Relaxed structures: P4/mmm FePd(100) on F-43m ZnS(110)

2 cells of FePd(100) on 1 of ZnS(110), with [001] along [1-10]; the film is strained by +2.0% and −0.5% in the plane and −0.8% along its normal. The learned potential PET-MAD placed the film on the substrate, for up to three pairs of terminations. DFT then relaxed up to 6 Å on each side of the interface, with the rest of the substrate held and the rest of the film rigid, and the same atoms of each slab alone.

The interface (10 Fe, 10 Pd, 10 S and 10 Zn atoms), relaxed in r2SCAN+rVV10:
40
Lattice="3.7975 0 0 0 5.3705 0 0 0 44.8" pbc="T T F"
S 3.796 4.121 6.874
Zn 1.896 3.067 7.439
Zn 0.002 5.366 8.814
S 1.9 1.343 8.915
Zn 1.9 2.696 10.822
S 0.001 4.047 10.772
Zn 0 0 12.692
S 1.899 1.343 12.692
Zn 1.899 2.685 14.591
S 0 4.028 14.591
Zn 0 0 16.49
S 1.899 1.343 16.49
Zn 1.899 2.685 18.389
S 0 4.028 18.389
S 1.899 1.322 20.256
Zn 0 5.356 20.315
Zn 1.899 2.707 22.094
S 0 4.021 22.226
S 1.899 1.319 23.962
Zn 0 5.094 24.349
Fe 1.899 2.886 25.806
Fe 1.899 0.384 26.051
Pd 0 4.295 26.925
Pd 0 1.633 27.153
Fe 1.899 2.958 28.409
Fe 1.899 0.269 28.482
Pd 0 4.287 29.724
Pd 0 1.607 29.803
Fe 1.899 0.259 31.106
Fe 1.899 2.944 31.106
Pd 0.001 1.602 32.445
Pd 0.001 4.287 32.445
Fe 1.899 0.259 33.784
Fe 1.899 2.944 33.784
Pd 0.001 1.602 35.123
Pd 0.001 4.287 35.123
Fe 1.899 0.259 36.461
Fe 1.899 2.944 36.461
Pd 0.001 1.602 37.8
Pd 0.001 4.287 37.8

The strained slab of P4/mmm FePd(100) alone (10 Fe and 10 Pd atoms), relaxed in r2SCAN+rVV10:
20
Lattice="3.7975 0 0 0 5.3705 0 0 0 25.6" pbc="T T F"
Fe 1.895 0.316 6.992
Fe 1.895 3.002 6.992
Pd 3.794 1.659 8.044
Pd 3.794 4.344 8.043
Fe 1.895 0.317 9.432
Fe 1.895 3.002 9.433
Pd 3.794 1.659 10.78
Pd 3.794 4.345 10.779
Fe 1.895 0.317 12.131
Fe 1.895 3.002 12.131
Pd 3.794 1.659 13.469
Pd 3.794 4.345 13.469
Fe 1.895 0.317 14.808
Fe 1.895 3.002 14.808
Pd 3.794 1.659 16.147
Pd 3.794 4.345 16.147
Fe 1.895 0.317 17.486
Fe 1.895 3.002 17.486
Pd 3.794 1.659 18.825
Pd 3.794 4.345 18.825

The interface (10 Fe, 10 Pd, 10 S and 10 Zn atoms), relaxed in r2SCAN+rVV10:
40
Lattice="3.7975 0 0 0 5.3705 0 0 0 44.8" pbc="T T F"
S 3.796 4.121 6.828
Zn 1.896 3.067 7.393
Zn 0.002 5.366 8.768
S 1.9 1.343 8.869
S 0.001 4.047 10.726
Zn 1.9 2.696 10.776
Zn 0 0 12.646
S 1.899 1.343 12.646
Zn 1.899 2.685 14.545
S 0 4.028 14.545
Zn 0 0 16.444
S 1.899 1.343 16.444
Zn 1.899 2.685 18.343
S 0 4.028 18.343
S 1.898 1.324 20.224
Zn 3.797 5.356 20.264
Zn 1.898 2.71 22.066
S 3.796 4.021 22.175
S 1.898 1.337 23.951
Zn 3.796 5.266 24.169
Pd 1.894 2.653 25.942
Pd 1.894 5.326 25.972
Fe 3.793 1.308 27.318
Fe 3.793 4.008 27.295
Pd 1.894 2.665 28.625
Pd 1.894 5.337 28.636
Fe 3.793 1.317 29.969
Fe 3.793 3.995 29.977
Pd 1.894 2.654 31.298
Pd 1.894 5.339 31.298
Fe 3.793 1.311 32.637
Fe 3.793 3.996 32.637
Pd 1.894 2.654 33.976
Pd 1.894 5.339 33.976
Fe 3.793 1.311 35.315
Fe 3.793 3.996 35.315
Pd 1.894 2.654 36.654
Pd 1.894 5.339 36.654
Fe 3.793 1.311 37.992
Fe 3.793 3.996 37.992

The strained slab of P4/mmm FePd(100) alone (10 Fe and 10 Pd atoms), relaxed in r2SCAN+rVV10:
20
Lattice="3.7975 0 0 0 5.3705 0 0 0 25.6" pbc="T T F"
Pd 1.893 2.628 6.822
Pd 1.893 5.313 6.822
Fe 3.792 1.286 8.157
Fe 3.792 3.971 8.157
Pd 1.893 2.628 9.469
Pd 1.893 5.313 9.469
Fe 3.792 1.286 10.821
Fe 3.792 3.971 10.821
Pd 1.893 2.628 12.131
Pd 1.893 5.313 12.131
Fe 3.792 1.286 13.469
Fe 3.792 3.971 13.469
Pd 1.893 2.628 14.808
Pd 1.893 5.313 14.808
Fe 3.792 1.286 16.147
Fe 3.792 3.971 16.147
Pd 1.893 2.628 17.486
Pd 1.893 5.313 17.486
Fe 3.792 1.286 18.825
Fe 3.792 3.971 18.825
